Relaxed crystal structures

Mg2Zn17 (R-3m), relaxed in r2SCAN:
{"group": "R-3m", "cell": {"a": 8.815, "c": 12.9}, "sites": [["Mg", "6c", 0, 0, 0.344], ["Zn", "6c", 0, 0, 0.1025], ["Zn", "9d", 0.5, 0, 0.5], ["Zn", "18f", 0.3053, 0, 0], ["Zn", "18h", 0.163, 0.837, 0.4868]]}

ErZn2 (Imma), relaxed in r2SCAN:
{"group": "Imma", "cell": {"a": 4.389, "b": 6.957, "c": 7.489}, "sites": [["Er", "4e", 0, 0.25, 0.0277], ["Zn", "8h", 0, 0.0415, 0.666]]}

ErZn2 (Imma), relaxed in PBEsol:
{"group": "Imma", "cell": {"a": 4.366, "b": 6.89, "c": 7.41}, "sites": [["Er", "4e", 0, 0.25, 0.0316], ["Zn", "8h", 0, 0.0445, 0.6656]]}

ScZn (Pm-3m), relaxed in PBEsol:
{"group": "Pm-3m", "cell": {"a": 3.301}, "sites": [["Sc", "1a", 0, 0, 0], ["Zn", "1b", 0.5, 0.5, 0.5]]}

Zr6Cu7Zn16 (Fm-3m), relaxed in r2SCAN:
{"group": "Fm-3m", "cell": {"a": 11.995}, "sites": [["Zr", "24e", 0.3033, 0, 0], ["Cu", "4a", 0, 0, 0], ["Cu", "24d", 0, 0.25, 0.25], ["Zn", "32f", 0.12, 0.12, 0.12], ["Zn", "32f", 0.3319, 0.3319, 0.3319]]}

Lu6Zn23 (Fm-3m), relaxed in r2SCAN:
{"group": "Fm-3m", "cell": {"a": 12.386}, "sites": [["Lu", "24e", 0.2967, 0, 0], ["Zn", "4a", 0, 0, 0], ["Zn", "24d", 0, 0.25, 0.25], ["Zn", "32f", 0.1224, 0.1224, 0.1224], ["Zn", "32f", 0.3292, 0.3292, 0.3292]]}
